Relaxed structures: P-3m1 TiTe2(0001) on R3m GeTe(11-20)

10 cells of TiTe2(0001) on 5 of GeTe(11-20), with [1-210] along [1-102]; the film is strained by +4.7% and −0.1% in the plane and −2.6% along its normal. The learned potential PET-MAD placed the film on the substrate, for up to three pairs of terminations. DFT then relaxed up to 6 Å on each side of the interface, with the rest of the substrate held and the rest of the film rigid, and the same atoms of each slab alone.

The interface (55 Ge, 95 Te and 20 Ti atoms), relaxed in r2SCAN+rVV10:
170
Lattice="4.6005 6.0019 0 -12.3965 12.0039 0 0 0 48" pbc="T T F"
Te -0.215 2.761 7.13
Te -8.573 8.762 7.13
Te -4.253 8.762 7.13
Te 0.066 8.762 7.13
Te -8.292 14.764 7.13
Ge -4.338 6.07 7.4
Ge -0.019 6.07 7.4
Ge 4.301 6.07 7.4
Ge -8.377 12.072 7.4
Ge -4.057 12.072 7.4
Ge -2.24 2.937 9.011
Ge 2.08 2.937 9.011
Ge -6.278 8.939 9.011
Ge -1.959 8.939 9.011
Ge -5.997 14.941 9.011
Te -2.236 5.783 9.204
Te 2.084 5.783 9.204
Te -10.594 11.785 9.204
Te -6.274 11.785 9.204
Te -1.955 11.785 9.204
Te -0.178 2.795 11.397
Te -8.536 8.796 11.397
Te -4.216 8.796 11.397
Te 0.103 8.796 11.397
Te -8.255 14.798 11.397
Ge -4.125 6.08 11.476
Ge 0.194 6.08 11.476
Ge 4.514 6.08 11.476
Ge -8.164 12.082 11.476
Ge -3.844 12.082 11.476
Ge -2.038 2.988 13.46
Ge 2.281 2.988 13.46
Te -2.186 5.795 13.46
Te 2.133 5.795 13.46
Ge -6.077 8.99 13.46
Ge -1.757 8.99 13.46
Te -10.544 11.797 13.46
Te -6.225 11.797 13.46
Te -1.905 11.797 13.46
Ge -5.796 14.992 13.46
Te -0.167 2.794 15.549
Ge -4.057 5.989 15.549
Ge 0.262 5.989 15.549
Ge 4.582 5.989 15.549
Te -8.525 8.796 15.549
Te -4.206 8.796 15.549
Te 0.114 8.796 15.549
Ge -8.096 11.991 15.549
Ge -3.776 11.991 15.549
Te -8.244 14.798 15.549
Ge -2.038 2.988 17.637
Ge 2.281 2.988 17.637
Te -2.186 5.795 17.637
Te 2.133 5.795 17.637
Ge -6.077 8.99 17.637
Ge -1.757 8.99 17.637
Te -10.544 11.797 17.637
Te -6.225 11.797 17.637
Te -1.905 11.797 17.637
Ge -5.796 14.992 17.637
Te -0.167 2.794 19.725
Ge -4.057 5.989 19.725
Ge 0.262 5.989 19.725
Ge 4.582 5.989 19.725
Te -8.525 8.796 19.725
Te -4.206 8.796 19.725
Te 0.114 8.796 19.725
Ge -8.096 11.991 19.725
Ge -3.776 11.991 19.725
Te -8.244 14.798 19.725
Ge -2.038 2.988 21.814
Ge 2.281 2.988 21.814
Te -2.186 5.795 21.814
Te 2.133 5.795 21.814
Ge -6.077 8.99 21.814
Ge -1.757 8.99 21.814
Te -10.544 11.797 21.814
Te -6.225 11.797 21.814
Te -1.905 11.797 21.814
Ge -5.796 14.992 21.814
Ge -0.085 0.082 23.807
Ge -4.12 6.088 23.803
Ge 0.201 6.081 23.814
Ge -8.167 12.095 23.794
Ge -3.848 12.098 23.791
Te -0.176 2.802 23.867
Te -8.54 8.809 23.853
Te -4.22 8.808 23.859
Te 0.102 8.805 23.867
Te -8.254 14.808 23.859
Te -6.265 11.831 26.028
Te -1.925 11.844 26.034
Ge -2.221 2.99 26.138
Te -2.241 5.839 26.07
Te 2.033 5.823 26.092
Ge -6.28 8.988 26.107
Ge -1.945 9.001 26.108
Te -10.636 11.819 26.066
Ge -6 14.971 26.136
Ge 2.089 2.97 26.154
Ge -4.049 12.13 27.846
Ge 4.292 6.147 27.94
Ge -4.336 6.185 27.887
Ge -8.374 12.107 27.872
Te -0.178 2.822 28.003
Ge -0.025 6.197 27.953
Te -8.578 8.818 27.984
Te -4.287 8.866 27.967
Te 0.06 8.868 27.977
Te -8.257 14.793 28.006
Te 0.23 0.447 31.165
Te 2.502 3.489 31.194
Te -1.362 4.083 31.215
Te 0.971 7.033 31.184
Te -2.863 7.642 31.2
Te -6.716 8.265 31.196
Te -0.598 10.681 31.213
Te -4.431 11.279 31.179
Te -8.29 11.871 31.158
Te -6.005 14.888 31.188
Ti -1.57 1.853 32.843
Ti -8.531 9.656 32.835
Ti -6.212 12.681 32.832
Ti -10.087 13.276 32.825
Ti -7.812 16.251 32.845
Ti 0.715 4.842 32.873
Ti -3.13 5.451 32.886
Ti -0.823 8.449 32.862
Ti -4.667 9.053 32.853
Ti -2.365 12.069 32.864
Te 0.503 2.62 34.491
Te 2.805 5.65 34.504
Te -1.052 6.253 34.532
Te -4.907 6.866 34.527
Te 1.247 9.232 34.511
Te -2.606 9.855 34.509
Te -6.463 10.467 34.486
Te -10.326 11.062 34.479
Te -4.166 13.466 34.499
Te -8.029 14.042 34.482
Te 0.31 0.423 37.695
Te 2.61 3.424 37.695
Te -1.249 4.024 37.695
Te 1.051 7.025 37.695
Te -2.809 7.626 37.695
Te -6.668 8.226 37.695
Te -0.508 10.627 37.695
Te -4.368 11.227 37.695
Te -8.227 11.827 37.695
Te -5.927 14.828 37.695
Ti -1.482 1.799 39.36
Ti 0.818 4.8 39.36
Ti -3.042 5.4 39.36
Ti -0.741 8.401 39.36
Ti -4.601 9.002 39.36
Ti -8.46 9.602 39.36
Ti -2.301 12.002 39.36
Ti -6.16 12.603 39.36
Ti -10.02 13.203 39.36
Ti -7.719 16.204 39.36
Te 0.595 2.598 41.031
Te -3.264 3.198 41.031
Te 2.896 5.599 41.031
Te -0.964 6.199 41.031
Te -4.823 6.799 41.031
Te -2.523 9.8 41.031
Te -6.383 10.4 41.031
Te -10.242 11 41.031
Te -4.082 13.401 41.031
Te -7.942 14.001 41.031

The strained slab of P-3m1 TiTe2(0001) alone (40 Te and 20 Ti atoms), relaxed in r2SCAN+rVV10:
60
Lattice="4.6005 6.0019 0 -12.3965 12.0039 0 0 0 23.04" pbc="T T F"
Te 0.237 0.459 6.594
Te 2.537 3.46 6.593
Te -1.322 4.06 6.594
Te 0.978 7.062 6.593
Te -2.881 7.661 6.594
Te -6.741 8.262 6.594
Te -0.581 10.663 6.594
Te -4.44 11.262 6.594
Te -8.3 11.863 6.594
Te -5.999 14.863 6.594
Ti -1.557 1.854 8.261
Ti 0.745 4.854 8.261
Ti -3.115 5.455 8.261
Ti -0.814 8.454 8.261
Ti -4.674 9.056 8.262
Ti -8.533 9.655 8.261
Ti -2.374 12.056 8.262
Ti -6.233 12.657 8.261
Ti -10.092 13.256 8.261
Ti -7.793 16.259 8.261
Te 0.515 2.643 9.909
Te -3.345 3.243 9.91
Te 2.815 5.643 9.91
Te -1.044 6.245 9.91
Te -4.903 6.843 9.911
Te -2.603 9.845 9.91
Te -6.463 10.445 9.911
Te -10.323 11.046 9.91
Te -4.163 13.447 9.911
Te -8.022 14.046 9.91
Te -1.229 4.019 13.045
Te 1.071 7.02 13.045
Te -2.788 7.62 13.045
Te -6.648 8.22 13.045
Te -0.488 10.621 13.045
Te -4.347 11.221 13.045
Te -8.207 11.821 13.045
Te -12.066 12.421 13.045
Te -5.907 14.822 13.045
Te -9.766 15.422 13.045
Ti -1.462 1.793 14.71
Ti 0.838 4.794 14.71
Ti -3.021 5.395 14.71
Ti -0.721 8.396 14.71
Ti -4.58 8.996 14.71
Ti -8.44 9.596 14.71
Ti -2.28 11.997 14.71
Ti -6.139 12.597 14.71
Ti -9.999 13.197 14.71
Ti -7.699 16.198 14.71
Te 0.616 2.592 16.381
Te -3.244 3.192 16.381
Te 2.916 5.593 16.381
Te -0.943 6.193 16.381
Te -4.803 6.793 16.381
Te -2.503 9.794 16.381
Te -6.362 10.395 16.381
Te -10.222 10.995 16.381
Te -4.062 13.395 16.381
Te -7.921 13.996 16.381
